Relaxed surfaces of PrNdW2N6 (R3)

Miller indices refer to the conventional cell with roughly a = 5.6 Å, c = 13.9 Å. A slab's termination, or an adsorbate's site, needn't be the most stable one. Unless it was free, the lattice is the bulk crystal's, which may come from another functional.

A (11-20) slab (24 N, 4 Nd, 4 Pr and 8 W atoms), relaxed in r2SCAN with the first 16 atoms held:
40
Lattice="5.643 0 0 -0.0252 7.9893 0 0 0 27.2108" pbc="T T F"
N 2.74 1.95 11.872
W 2.982 0.114 12.195
Nd 0.144 2.104 12.195
W 2.971 4.11 12.195
Pr 0.117 6.088 12.195
N 2.732 5.943 12.54
N 1.168 0.194 13.436
N 4.323 3.701 13.437
N 3.999 0.175 13.775
N 1.489 3.713 13.766
N 5.548 5.945 14.7
W 0.162 0.115 15.023
Pr 2.951 2.093 15.023
W 0.148 4.109 15.023
Nd 2.952 6.098 15.023
N 5.566 1.949 15.368
N 1.938 0.043 8.234
N 1.931 3.979 8.43
N 5.503 5.974 9.016
W 0.475 7.917 9.27
Pr 3.122 2.006 9.448
N 5.599 1.992 9.382
W 0.419 4.024 9.359
Nd 3.102 6.031 9.353
N 3.956 4.127 10.605
N 1.35 7.695 10.827
N 4.149 7.8 10.785
N 1.127 4.141 11.045
N 3.943 4.159 16.167
N 4.161 7.704 16.381
N 1.334 7.791 16.424
N 1.141 4.117 16.609
Nd 0.309 2.01 17.753
N 2.752 1.99 17.828
W 3.239 4.025 17.854
Pr 0.273 6.028 17.885
W 3.295 7.934 17.943
N 2.709 5.974 18.211
N 4.753 3.934 18.779
N 4.762 0.091 18.97

A (11-20) slab (24 N, 4 Nd, 4 Pr and 8 W atoms), relaxed in r2SCAN with the first 16 atoms held:
40
Lattice="5.643 0 0 -0.0252 7.9893 0 0 0 26.5422" pbc="T T F"
N 2.74 1.95 11.541
W 2.982 0.114 11.864
Nd 0.144 2.104 11.864
W 2.971 4.11 11.864
Pr 0.117 6.088 11.864
N 2.732 5.943 12.21
N 1.168 0.194 13.105
N 4.323 3.701 13.107
N 3.999 0.175 13.444
N 1.489 3.713 13.436
N 5.548 5.945 14.369
W 0.162 0.115 14.692
Pr 2.951 2.093 14.692
W 0.148 4.109 14.692
Nd 2.952 6.098 14.692
N 5.566 1.949 15.038
N 4.012 0.016 8.05
N 1.802 3.953 8.057
N 5.603 5.951 8.906
Nd 2.904 5.992 8.971
Pr 2.855 1.95 9.082
W 0.35 4.044 9.106
W 5.439 7.984 9.131
N 0.07 1.979 9.165
N 1.759 7.741 10.144
N 3.92 4.085 10.241
N 1.132 4.132 10.767
N 4.563 7.899 10.778
N 3.946 4.151 15.784
N 1.739 7.865 15.775
N 1.101 4.071 16.315
N 4.565 7.758 16.404
N 2.883 1.976 17.379
W 3.161 4.04 17.444
W 2.608 7.983 17.426
Nd 0.02 1.947 17.461
Pr 0.062 5.991 17.591
N 2.791 5.953 17.671
N 1.175 0.045 18.497
N 4.611 3.911 18.492

A (02-21) slab (30 N, 5 Nd, 5 Pr and 10 W atoms), relaxed in r2SCAN with the first 18 atoms held:
50
Lattice="5.6556 0 0 -2.8278 9.3484 0 0 0 27.388" pbc="T T F"
W 2.828 4.442 11.777
N 4.399 2.933 12.051
N -0.323 7.557 12.334
Pr 2.828 7.809 12.374
N 1.58 2.835 12.603
W 0 1.89 12.982
N 4.07 0.388 13.241
N 3.173 5.01 13.537
Nd 0 5.275 13.583
N 1.241 0.284 13.83
W 0 8.688 14.188
N 1.571 7.179 14.463
N -0.323 2.455 14.746
Pr 2.828 2.707 14.785
N -1.248 7.081 15.014
W 2.828 6.136 15.394
N 1.242 4.635 15.652
N 0.345 9.256 15.948
N 3.244 3.787 7.422
N 1.104 1.37 8.379
W 2.752 2.382 8.435
Nd 2.786 5.681 8.759
N 0.396 5.694 8.947
N 4.149 1.32 9.078
W 0.14 0.111 9.461
N -1.517 7.952 9.548
Pr -0.06 3.458 9.9
N 2.387 3.352 9.974
N 1.419 8.137 10.063
W 0.039 6.893 10.307
N -1.574 5.447 10.857
N 0.411 0.765 11.132
Nd 2.893 0.857 11.227
N 1.301 5.49 11.466
Nd 0.037 0.268 15.938
N 4.046 4.618 16.353
W -0.021 3.644 16.653
N 1.599 2.066 16.939
N 2.42 6.856 17.185
Pr -0.051 7.137 17.176
N 4.518 1.948 17.363
W 2.89 1.154 18.009
N -1.528 9.028 18.301
N 0.33 4.142 18.428
Nd 2.775 4.52 18.501
W 2.744 7.838 18.775
N 1.224 8.904 18.935
Pr 0.127 1.87 19.341
N 2.669 2.168 19.501
N 3.106 6.414 19.833

A (10-14) slab (48 N, 8 Nd, 8 Pr and 16 W atoms), relaxed in r2SCAN with the first 32 atoms held:
80
Lattice="9.7886 0 0 3.2532 9.2322 0 0 0 26.8587" pbc="T T F"
W 0.079 0.056 11.953
Pr 6.588 1.199 11.979
W 3.339 2.363 11.954
Nd 9.857 3.513 11.965
W 6.6 4.672 11.953
Pr 3.32 5.815 11.979
W 9.859 6.979 11.954
Nd 6.589 8.129 11.965
N 1.776 0.834 12.185
N 4.651 3.688 12.191
N 8.296 5.45 12.185
N 11.172 8.304 12.191
N 7.187 3.163 13.436
N 2.093 3.425 13.423
N 3.92 7.779 13.436
N 8.614 8.041 13.423
N 9.2 1.112 13.758
N 4.125 1.4 13.768
N 5.932 5.728 13.758
N 10.646 6.016 13.768
W 4.98 0.061 14.774
Pr 1.701 1.204 14.801
W 8.24 2.369 14.775
Nd 4.97 3.518 14.786
W 1.713 4.677 14.774
Pr 8.222 5.82 14.801
W 4.972 6.985 14.775
Nd 11.491 8.134 14.786
N 6.677 0.839 15.007
N 9.552 3.694 15.012
N 3.409 5.455 15.007
N 6.285 8.31 15.012
N 2.21 3.605 7.755
N 7.144 3.267 7.939
Nd 4.601 3.877 7.97
N 5.867 5.973 8.003
N 9.1 0.93 8.187
N 4.152 1.509 8.225
N 10.415 6.098 8.234
Pr 1.573 1.474 8.845
Pr 8.147 5.477 8.928
W 8.087 2.212 9.042
W 11.309 4.718 9.016
Nd 11.37 8.12 9.243
N 3.404 5.664 9.317
W 5.028 6.801 9.347
W 4.713 0.297 9.365
N 6.283 8.409 9.358
N 6.629 0.741 9.491
N 9.64 3.597 9.467
N 8.846 7.635 10.538
N 3.706 8.118 10.536
N 2.391 3.127 10.62
N 7.025 3.478 10.674
N 5.763 6.091 10.93
N 4.35 1 11.076
N 8.98 1.395 11.057
N 10.887 5.702 11.063
N 2.487 3.174 16.243
N 6.848 3.301 16.212
N 3.806 8.064 16.22
N 9.024 7.807 16.275
N 9.043 1.375 16.699
N 4.309 0.973 16.761
N 6.011 5.918 16.98
N 10.793 5.511 17.063
Pr 6.83 1.103 17.502
W 3.267 2.226 17.578
Nd 9.84 3.322 17.64
Pr 3.465 5.87 17.595
W 6.347 4.198 17.735
W 9.981 7.116 17.708
Nd 6.775 7.968 17.822
W 3.487 9.007 17.777
N 11.432 8.325 18.111
N 1.735 1.308 18.224
N 4.573 3.55 18.265
N 7.721 3.669 18.774
N 4.388 7.837 18.821
N 8.687 7.121 18.945

A (01-12) slab (18 N, 3 Nd, 3 Pr and 6 W atoms), relaxed in r2SCAN with the first 10 atoms held:
30
Lattice="5.6556 0 0 0 5.643 0 0 0 25.9467" pbc="T T F"
N 1.242 1.489 11.775
N 1.571 4.298 11.786
W 0 0.137 12.183
W 2.828 2.957 12.182
N 4.408 3.974 12.243
N 4.068 1.143 12.262
N 2.504 2.714 14.018
N 0.345 5.541 14.017
Nd 2.828 0.118 14.172
Pr 0 2.925 14.162
N 4.182 1.243 7.893
N 4.311 4.065 7.893
W 5.586 0.077 8.265
N 1.376 1.326 8.267
W 2.91 2.896 8.267
N 1.457 4.139 8.272
Pr 2.8 0.116 10.03
Nd 0.033 2.953 10.02
N 3.183 2.7 10.074
N 5.327 5.517 10.073
N 4.411 1.534 15.924
N 4.064 4.368 15.927
W 2.792 2.728 16.23
W 0.009 5.545 16.229
N 1.589 1.181 16.265
N 1.235 3.997 16.283
Nd 5.53 2.613 17.795
Pr 2.923 5.461 17.836
N 5.424 0.032 18.108
N 3.092 2.823 18.105
